Relaxed surfaces of Pt6Si5 (P21/m)

Miller indices refer to the conventional cell with roughly a = 6.2 Å, b = 3.5 Å, c = 15.5 Å, beta = 93.4°. A slab's termination, or an adsorbate's site, needn't be the most stable one. Unless it was free, the lattice is the bulk crystal's, which may come from another functional.

A (016) slab (60 Pt and 50 Si atoms), relaxed in r2SCAN with the first 42 atoms held:
110
Lattice="6.187 0 0 -0.9282 26.1739 0 0 0 24.3025" pbc="T T F"
Pt 0.405 17.117 10.203
Pt -0.715 21.476 10.199
Si 2.633 4.142 10.356
Pt 0.973 23.84 10.449
Si 4.281 17.312 10.47
Pt 1.225 2.121 10.577
Si 0.815 19.566 10.571
Pt 1.948 6.56 10.681
Pt 2.525 13.097 10.672
Si 1.693 8.944 10.959
Si 3.566 20.074 11.266
Pt 3.311 22.458 11.544
Pt 4.962 0.723 11.648
Pt 2.734 15.921 11.552
Si 4.444 9.452 11.654
Pt 4.286 5.178 11.775
Si 0.978 11.707 11.755
Si 2.626 24.877 11.868
Pt -0.213 7.543 12.026
Pt 4.854 11.901 12.021
Si 5.741 3.224 12.086
Si -0.482 22.95 12.216
Pt 0.405 14.273 12.281
Pt 5.472 18.631 12.276
Si 2.633 1.297 12.434
Si 4.281 14.467 12.548
Pt 0.973 20.996 12.527
Si 0.815 16.722 12.649
Pt 0.297 25.451 12.654
Pt 1.948 3.716 12.759
Pt 2.525 10.253 12.75
Si 1.693 6.1 13.037
Si 3.566 17.23 13.344
Pt 2.734 13.077 13.63
Pt 3.311 19.614 13.622
Si 4.444 6.607 13.732
Pt 4.034 24.053 13.726
Si 0.978 8.862 13.832
Pt 4.286 2.334 13.853
Si 2.626 22.032 13.946
Pt 5.974 4.698 14.104
Pt 4.854 9.057 14.099
Si 4.776 26.039 7.509
Pt 4.279 1.773 7.564
Si 3.451 4.086 7.583
Pt 2.763 21.565 7.566
Si 4.668 15.228 7.653
Si 1.089 17.538 7.718
Pt 4.802 6.069 7.865
Pt 4.974 17.57 7.902
Si 0.361 2.474 7.996
Si 5.572 8.705 8.027
Pt -0.167 13.133 8.047
Si 2.584 6.693 8.115
Pt 3.799 10.549 8.188
Pt 0.507 19.867 8.167
Pt 1.667 0.531 8.34
Si 0.677 22.322 8.297
Pt 5.137 23.842 8.326
Si 4.377 20.094 8.351
Pt 1.245 4.674 8.527
Pt 1.668 8.774 8.534
Pt 2.64 16.026 8.593
Si 1.699 11.662 8.716
Si 3.112 23.063 9.25
Pt 3.21 25.475 9.421
Si 1.075 14.52 9.46
Pt 2.772 18.757 9.452
Si 4.439 12.249 9.568
Pt 4.96 3.534 9.661
Si 3.483 1.583 9.791
Pt 4.178 8.022 9.826
Pt -0.1 10.357 9.949
Si 5.763 6.021 10.029
Pt 4.899 14.777 10.043
Si -0.565 25.705 10.106
Si 5.824 0.468 14.196
Pt 0.36 11.397 14.26
Si -0.504 20.153 14.274
Pt 5.359 15.817 14.353
Pt 1.081 18.152 14.476
Si 1.776 24.591 14.512
Pt 0.299 22.64 14.641
Si 0.82 13.925 14.735
Si 4.184 11.654 14.843
Pt 2.049 0.699 14.882
Pt 2.487 7.417 14.85
Si 2.147 3.11 15.053
Si 3.56 14.512 15.587
Pt 2.619 10.148 15.709
Pt 3.591 17.4 15.769
Pt 4.014 21.5 15.776
Pt 0.121 2.332 15.977
Si 4.581 3.852 16.005
Si 0.882 6.08 15.952
Pt 3.592 25.642 15.962
Pt 4.752 6.307 16.135
Pt 1.46 15.625 16.114
Si 2.675 19.481 16.187
Pt 5.426 13.041 16.255
Si -0.313 17.469 16.275
Si 4.898 23.699 16.306
Pt 0.285 8.604 16.4
Pt 0.457 20.105 16.438
Si 4.17 8.636 16.584
Si 0.591 10.946 16.649
Pt 2.496 4.609 16.736
Si 1.808 22.088 16.719
Pt 0.98 24.401 16.739
Si 0.483 0.135 16.793
